Relaxed point defects in RbDyS2 (R-3m)

Each is one defect in a periodic cell, named by the atoms that it adds and removes. Nearby atoms may have rearranged, and its site needn't be the most stable one. Unless it was free, the lattice is the bulk crystal's, which may come from another functional.

Dy in place of one Rb atom (Dy13Rb11S24, charge +2), loosely relaxed in r2SCAN+rVV10:
48
Lattice="2.0177 8.1546 7.6096 8.071 -2.3299 7.6096 10.0887 -1.1649 -7.6096" pbc="T T T"
Dy 10.102 1.163 -3.933
S 10.086 -1.166 -2.483
S 14.043 -1.13 -2.397
S 12.096 2.242 -2.397
S 8.071 2.255 -2.427
Rb 8.104 -0.055 -0.005
Rb 4.228 -0.017 0.007
Rb 12.046 -0.036 -0.018
Rb 10.005 3.315 -0.012
S 16.3 -2.424 1.967
S 1.878 1.085 1.965
S 12.104 4.842 1.97
S 14.124 1.165 2.335
S 8.023 4.63 2.331
S 12.024 -2.344 2.42
S 6.121 1.127 2.42
S 10.034 1.101 2.417
Dy 10.11 5.841 3.666
Dy 14.131 5.839 3.678
Dy 14.082 -1.158 3.767
Dy 12.089 2.292 3.764
Dy 16.1 2.306 3.823
Dy 4.071 2.35 3.774
Dy 8.088 2.374 3.835
Dy 6.101 5.817 3.834
Dy 6.049 -1.176 3.922
Dy 10.062 -1.179 3.935
S 14.058 3.534 5.181
S 10.146 3.559 5.184
S 8.152 7.01 5.186
S 12.155 0.029 5.263
S 6.052 3.493 5.264
S 8.072 -0.176 5.631
S 18.313 3.582 5.648
S 3.884 7.079 5.628
Dy 8.073 -2.328 7.596
Rb 14.125 1.165 7.604
Rb 5.982 1.285 7.605
Rb 10.171 1.343 7.615
Rb 4.107 4.541 7.605
Rb 8.131 4.696 7.616
Rb 12.075 4.717 7.606
Rb 15.946 4.677 7.597
S 8.08 2.422 9.999
S 12.109 2.407 10.028
S 6.138 5.787 10
S 10.09 5.826 10.081
Dy 10.077 3.497 11.531
